Relaxed structures: Im-3m W(111) on P63/mmc NbSe2(0001)

4 cells of W(111) on 7 of NbSe2(0001), with [01-1] along [5-4-10]; the film is strained by +2.6% and +2.6% in the plane and −1.6% along its normal. The learned potential PET-MAD placed the film on the substrate, for up to three pairs of terminations. DFT then relaxed up to 6 Å on each side of the interface, with the rest of the substrate held and the rest of the film rigid, and the same atoms of each slab alone.

The interface (Nb14Se28W52), relaxed in r2SCAN+rVV10:
94
Lattice="-1.7333 9.0065 0 -6.9332 -6.0043 0 0 0 35.84" pbc="T T F"
Se -6.942 -4.002 6.943
Se -5.209 -1 6.943
Se -1.742 -1 6.943
Se -6.942 2.002 6.943
Se -3.475 2.002 6.943
Se -5.209 5.004 6.943
Se -1.742 5.004 6.943
Nb -5.206 -3 8.611
Nb -6.939 0.002 8.611
Nb -3.472 0.002 8.611
Nb -0.006 0.002 8.611
Nb -5.206 3.004 8.611
Nb -1.739 3.004 8.611
Nb -3.472 6.006 8.611
Se -6.939 -3.998 10.26
Se -5.206 -0.995 10.26
Se -1.739 -0.995 10.26
Se -6.939 2.007 10.26
Se -3.472 2.007 10.26
Se -5.206 5.009 10.26
Se -1.739 5.009 10.26
Se -6.889 -2.017 13.218
Se -3.446 -1.993 13.213
Se -5.199 0.989 13.214
Se -3.446 3.994 13.215
Se -1.611 1.018 13.292
Se -6.936 3.902 13.306
Se -1.778 7.076 13.298
Nb -7.006 0.012 14.841
Nb -3.38 0.055 14.828
Nb -5.15 -3.098 14.851
Nb -5.136 2.987 14.894
Nb -1.719 3.025 14.881
Nb -3.463 5.968 14.883
Nb -8.645 3.003 15.067
Se -6.819 -2.03 16.412
Se -3.464 -1.901 16.402
Se -5.244 0.904 16.402
Se -3.426 4.002 16.63
Se -1.788 1.131 16.752
Se -6.763 3.988 16.756
Se -1.803 6.887 16.763
W -0.013 0.015 18.433
W -3.526 -3.031 18.578
W -4.297 1.542 18.576
W -0.948 4.58 18.557
W -5.228 -0.965 19.349
W -1.704 2.047 19.317
W -6.121 3.49 19.328
W -2.659 6.588 19.322
W -6.096 -3.46 20.16
W -2.644 -0.472 20.161
W -6.951 1.022 20.162
W -3.503 4.039 20.153
W -0.03 0.038 21.044
W -3.486 -2.976 21.099
W -4.355 1.554 21.098
W -0.916 4.539 21.088
W -5.229 -0.964 21.956
W -1.754 2.036 21.97
W -6.104 3.539 21.978
W -2.625 6.552 21.974
W -6.094 -3.466 22.83
W -2.629 -0.46 22.831
W -6.963 1.032 22.829
W -3.495 4.04 22.83
W -3.495 -2.964 23.756
W -0.029 0.038 23.756
W -4.362 1.539 23.756
W -0.895 4.541 23.756
W -5.227 -0.962 24.669
W -1.76 2.04 24.669
W -6.093 3.541 24.669
W -2.627 6.543 24.669
W -6.092 -3.464 25.557
W -2.625 -0.462 25.557
W -6.958 1.039 25.557
W -3.492 4.042 25.557
W -3.491 -2.963 26.462
W -0.024 0.04 26.462
W -4.357 1.541 26.462
W -0.891 4.543 26.462
W -5.221 -0.963 27.41
W -1.755 2.039 27.41
W -6.088 3.54 27.41
W -2.621 6.542 27.41
W -6.086 -3.462 28.176
W -2.619 -0.46 28.176
W -6.952 1.041 28.176
W -3.486 4.043 28.176
W -3.487 -2.961 28.912
W -0.021 0.041 28.912
W -4.354 1.542 28.912
W -0.888 4.544 28.912

The strained slab of Im-3m W(111) alone (W52), relaxed in r2SCAN+rVV10:
52
Lattice="-1.7333 9.0065 0 -6.9332 -6.0043 0 0 0 24" pbc="T T F"
W -3.5 -2.941 6.876
W -0.033 0.06 6.876
W -4.366 1.563 6.876
W -0.9 4.564 6.876
W -5.232 -0.937 7.581
W -1.766 2.065 7.581
W -6.099 3.567 7.581
W -2.632 6.569 7.581
W -6.102 -3.447 8.273
W -2.635 -0.446 8.272
W -6.97 1.056 8.272
W -3.502 4.059 8.271
W -3.503 -2.948 9.316
W -0.035 0.055 9.316
W -4.369 1.556 9.316
W -0.902 4.557 9.316
W -5.235 -0.943 10.174
W -1.768 2.059 10.175
W -6.101 3.56 10.175
W -2.635 6.562 10.174
W -6.103 -3.451 11.06
W -2.636 -0.449 11.06
W -6.97 1.053 11.06
W -3.503 4.055 11.059
W -3.504 -2.951 11.994
W -0.038 0.051 11.994
W -4.371 1.552 11.994
W -0.904 4.554 11.994
W -5.236 -0.949 12.907
W -1.769 2.053 12.907
W -6.102 3.554 12.907
W -2.636 6.556 12.907
W -6.101 -3.451 13.795
W -2.634 -0.449 13.795
W -6.967 1.052 13.795
W -3.501 4.054 13.795
W -3.5 -2.95 14.701
W -0.033 0.052 14.701
W -4.366 1.554 14.701
W -0.9 4.556 14.701
W -5.23 -0.95 15.649
W -1.764 2.052 15.649
W -6.097 3.553 15.649
W -2.63 6.555 15.649
W -6.095 -3.449 16.415
W -2.628 -0.447 16.415
W -6.961 1.054 16.415
W -3.495 4.056 16.415
W -3.497 -2.948 17.151
W -0.03 0.054 17.151
W -4.363 1.555 17.151
W -0.897 4.557 17.151
